Relaxed surfaces of Pt3ZnO7 (R-3)

Miller indices refer to the conventional cell with roughly a = 8.2 Å, c = 13.8 Å. A slab's termination, or an adsorbate's site, needn't be the most stable one. Unless it was free, the lattice is the bulk crystal's, which may come from another functional.

A (0001) slab (42 O, 18 Pt and 6 Zn atoms), relaxed in r2SCAN:
66
Lattice="8.1861 0 0 -4.093 7.0894 0 0 0 26.3095" pbc="T T F"
Zn 0 0 7.477
O 6.298 0.341 7.496
O 1.239 1.465 7.496
O 4.742 5.284 7.496
O 4.093 2.363 7.58
O -1.163 3.37 7.605
O 1.756 4.397 7.605
O -0.593 6.411 7.605
Pt 2.912 1.02 8.543
Pt 5.847 2.012 8.543
Pt 3.52 4.057 8.543
Pt 0.589 3.023 8.562
Pt -1.77 5.068 8.562
Pt 1.181 6.088 8.562
O 4.668 0.679 9.509
O 2.347 2.708 9.509
O 5.264 3.703 9.509
O -0.612 1.753 9.555
O 0 4.726 9.592
O 2.881 5.683 9.555
O -2.269 6.743 9.555
Zn 0 0 10.182
Zn 0 4.726 11.615
O 0.633 2.938 12.121
O -1.865 5.072 12.121
O 1.232 6.168 12.121
O 0 0 12.153
O 2.923 1.01 12.201
O 5.85 2.026 12.201
O 3.507 4.053 12.201
Pt 4.676 0.652 13.156
Pt -0.583 1.711 13.154
Pt 2.32 2.714 13.156
Pt 5.283 3.724 13.156
Pt 2.903 5.729 13.154
Pt -2.32 6.739 13.154
O 6.43 0.337 14.108
O 1.17 1.353 14.108
O 4.679 5.4 14.108
O 4.093 2.363 14.156
O -1.232 3.284 14.189
O 1.865 4.38 14.189
O -0.633 6.514 14.189
Zn 0 4.726 14.695
Zn 4.093 2.363 16.127
O 0 4.726 16.718
O 4.705 0.61 16.755
O -0.575 1.685 16.8
O 2.269 2.709 16.755
O 5.305 3.77 16.755
O 2.922 5.749 16.8
O -2.347 6.745 16.8
Pt -1.181 3.365 17.747
Pt 1.77 4.384 17.747
Pt -0.589 6.43 17.747
Pt 6.432 0.351 17.767
Pt 1.181 1.343 17.767
Pt 4.666 5.395 17.767
O 0 0 18.729
O 0.593 3.041 18.704
O -1.756 5.055 18.704
O 1.163 6.082 18.704
O 2.854 0.898 18.813
O 5.981 2.022 18.813
Zn 4.093 2.363 18.833
O 3.444 4.169 18.813
